Relaxed structures: P-6m2 WN(10-10) on P6/mmm HfB2(10-11)

5 cells of WN(10-10) on 3 of HfB2(10-11), with [1-216] along [1-10-1]; the film is strained by +3.1% and −2.2% in the plane and −0.1% along its normal. The learned potential PET-MAD placed the film on the substrate, for up to three pairs of terminations. DFT then relaxed up to 6 Å on each side of the interface, with the rest of the substrate held and the rest of the film rigid, and the same atoms of each slab alone.

The interface (36 B, 18 Hf, 25 N and 25 W atoms), relaxed in r2SCAN+rVV10:
104
Lattice="-4.6992 -4.4089 0 4.6992 -4.4089 0 0 0 38.4" pbc="T T F"
B 0.002 -6.543 7.542
B -1.565 -2.134 7.542
B 1.568 -2.134 7.542
Hf -3.132 -3.984 7.799
Hf 0.001 -3.984 7.799
Hf 3.134 -3.984 7.799
B -1.565 -5.916 8.022
B 1.568 -5.916 8.022
B 0.002 -1.507 8.022
B -1.566 -4.773 9.552
B 1.566 -4.773 9.552
B 0 -0.364 9.552
Hf -0.001 -6.69 9.938
Hf -1.567 -2.281 9.938
Hf 1.566 -2.281 9.938
B -3.134 -4.196 10.237
B -0.001 -4.196 10.237
B 3.132 -4.196 10.237
B -3.132 -3.082 11.688
B 0 -3.082 11.688
B 3.133 -3.082 11.688
Hf -1.566 -5.002 12.039
Hf 1.566 -5.002 12.039
Hf 0 -0.593 12.039
B 0 -6.935 12.387
B -1.566 -2.526 12.387
B 1.566 -2.526 12.387
B -3.133 -5.822 13.813
B 0 -5.822 13.813
B 3.133 -5.822 13.813
Hf -3.13 -3.34 14.166
Hf -0.001 -3.338 14.169
Hf 3.132 -3.337 14.175
B -1.569 -5.263 14.526
B 1.567 -5.262 14.522
B 0.001 -0.858 14.532
B 0.003 -8.548 15.962
B -1.565 -4.157 15.966
B 1.564 -4.143 15.955
Hf 0.003 -6.072 16.293
Hf -1.562 -1.666 16.294
Hf 1.569 -1.661 16.347
B -3.118 -3.596 16.655
B -0.009 -3.588 16.653
B 3.127 -3.582 16.687
B 1.572 -6.857 18.002
B -1.559 -6.87 18.139
B -0.022 -2.487 18.051
Hf 0.005 -8.764 18.486
Hf 1.56 -4.411 18.451
Hf -1.526 -4.387 18.581
B 0.082 -6.323 18.676
B -1.565 -2.001 18.854
B 1.455 -1.982 18.863
N -1.841 -2.736 20.297
N 0.977 -1.847 20.372
N -0.213 -8.063 20.539
N -1.225 -5.281 20.579
N 1.712 -4.444 20.583
W 0.664 -6.197 21.047
W 3.541 -5.33 21.2
W -3.033 -4.378 21.247
W -0.138 -3.582 21.241
W 2.65 -2.662 21.34
N -0.525 -6.626 22.84
N 0.221 -0.504 22.845
N 2.21 -5.778 22.861
N -1.565 -3.974 22.869
N 1.2 -3.099 22.915
W 1.252 -7.538 23.628
W -2.498 -5.769 23.63
W 3.121 -3.976 23.643
W 0.312 -4.866 23.657
W -0.653 -2.235 23.659
N -0.188 -7.962 25.289
N -1.128 -5.316 25.289
N 1.691 -4.435 25.289
N -2.068 -2.671 25.289
N 0.752 -1.789 25.289
W 0.755 -6.197 26.116
W 3.575 -5.315 26.116
W -3.004 -4.433 26.116
W -0.185 -3.551 26.116
W 2.635 -2.67 26.116
N -0.65 -6.635 27.736
N 2.17 -5.753 27.736
N -1.59 -3.99 27.736
N 1.23 -3.108 27.736
N 0.29 -0.463 27.736
W 1.24 -7.518 28.584
W -2.519 -5.754 28.584
W 0.3 -4.872 28.584
W 3.12 -3.99 28.584
W -0.64 -2.227 28.584
N -0.177 -7.959 30.232
N -1.116 -5.313 30.232
N 1.703 -4.432 30.232
N -2.056 -2.668 30.232
N 0.763 -1.786 30.232
W 0.761 -6.197 30.94
W 3.581 -5.315 30.94
W -2.998 -4.433 30.94
W -0.179 -3.551 30.94
W 2.641 -2.669 30.94

The strained slab of P-6m2 WN(10-10) alone (25 N and 25 W atoms), relaxed in r2SCAN+rVV10:
50
Lattice="-4.6992 -4.4089 0 4.6992 -4.4089 0 0 0 24" pbc="T T F"
N -0.144 -7.95 6.771
N -1.084 -5.304 6.771
N 1.736 -4.422 6.771
N -2.024 -2.659 6.771
N 0.796 -1.777 6.771
W 0.795 -6.186 7.484
W 3.615 -5.304 7.484
W -2.963 -4.422 7.484
W -0.144 -3.54 7.484
W 2.675 -2.659 7.484
N -0.612 -6.627 9.134
N 2.206 -5.745 9.134
N -1.552 -3.981 9.134
N 1.267 -3.1 9.134
N 0.329 -0.454 9.134
W 1.265 -7.508 9.9
W -2.494 -5.745 9.9
W 0.325 -4.863 9.9
W 3.145 -3.982 9.9
W -0.615 -2.217 9.9
N -0.148 -7.95 11.552
N -1.088 -5.304 11.552
N 1.732 -4.423 11.552
N -2.027 -2.659 11.552
N 0.792 -1.777 11.552
W 0.796 -6.185 12.38
W 3.615 -5.303 12.38
W -2.964 -4.421 12.38
W -0.144 -3.539 12.38
W 2.675 -2.658 12.38
N -0.61 -6.623 14
N 2.21 -5.741 14
N -1.549 -3.978 14
N 1.27 -3.096 14
N 0.33 -0.451 14
W 1.28 -7.505 14.848
W -2.479 -5.742 14.848
W 0.341 -4.86 14.848
W 3.16 -3.978 14.848
W -0.599 -2.215 14.848
N -0.136 -7.947 16.495
N -1.076 -5.301 16.495
N 1.744 -4.42 16.495
N -2.016 -2.656 16.495
N 0.804 -1.774 16.495
W 0.802 -6.184 17.203
W 3.621 -5.303 17.203
W -2.958 -4.421 17.203
W -0.138 -3.539 17.203
W 2.681 -2.657 17.203
